Relaxed structures from a DFT study of gaseous Zr(NHMe)(OMe)3; name: trimethoxo(methylamido)zirconium

They can include metastable forms and fragments. An ion may have rearranged or come apart. Learned potentials proposed many of the starting structures.

The neutral form of Zr(NHMe)(OMe)3 (4 C, 13 H, 1 N, 3 O and 1 Zr atoms, singlet), relaxed in ωB97X-D3(BJ):
22
pbc="F F F"
Zr 0.275 0.105 0.007
C -1.876 1.287 1.837
N -0.461 1.298 1.497
H -2.066 0.963 2.877
H -2.412 0.575 1.183
H -2.36 2.27 1.693
H 0.068 1.941 2.069
C 3.476 0.706 -0.572
O 2.132 0.582 -0.215
H 3.969 1.478 0.044
H 4.014 -0.247 -0.423
H 3.577 0.998 -1.633
C -1.542 0.599 -2.738
O -0.784 0.41 -1.584
H -0.916 0.989 -3.561
H -1.993 -0.353 -3.073
H -2.358 1.321 -2.558
C -0.156 -3.023 1.046
O 0.071 -1.75 0.526
H -0.865 -3.585 0.412
H 0.785 -3.599 1.1
H -0.579 -2.964 2.065

The cation of Zr(NHMe)(OMe)3 (4 C, 13 H, 1 N, 3 O and 1 Zr atoms, charge +1, doublet), relaxed in ωB97X-D3(BJ):
22
pbc="F F F"
Zr 0.274 0.005 -0.118
C -1.895 1.303 2.013
N -0.558 1.38 1.509
H -1.869 1.124 3.107
H -2.468 0.51 1.517
H -2.4 2.28 1.881
H -0.024 2.122 1.967
C 3.465 0.701 -0.579
O 2.093 0.497 -0.292
H 3.858 1.504 0.064
H 4.03 -0.224 -0.385
H 3.588 0.991 -1.633
C -1.506 0.586 -2.835
O -0.824 0.418 -1.605
H -0.792 0.869 -3.623
H -2.008 -0.353 -3.116
H -2.26 1.38 -2.729
C -0.145 -3.077 0.985
O -0.035 -1.714 0.618
H -0.794 -3.606 0.271
H 0.851 -3.546 0.991
H -0.582 -3.15 1.992

The anion of Zr(NHMe)(OMe)3 (4 C, 13 H, 1 N, 3 O and 1 Zr atoms, charge -1, doublet), relaxed in ωB97X-D3(BJ):
22
pbc="F F F"
Zr 0.15 -0.474 -0.376
C 0.144 1.11 2.46
N 0.496 -0.038 1.655
H -0.654 0.905 3.207
H -0.234 1.912 1.805
H 1.004 1.533 3.023
H 0.84 -0.8 2.227
C 0.438 2.744 -0.971
O -0.083 1.479 -0.792
H 1.026 3.082 -0.091
H 1.116 2.792 -1.849
H -0.366 3.496 -1.134
C -2.701 -0.281 -1.69
O -1.568 -0.986 -1.31
H -3.529 -0.405 -0.958
H -2.503 0.807 -1.784
H -3.083 -0.638 -2.671
C 1.921 -3.267 -0.151
O 0.945 -2.296 -0.168
H 2.731 -3.054 -0.881
H 1.506 -4.267 -0.401
H 2.401 -3.355 0.848
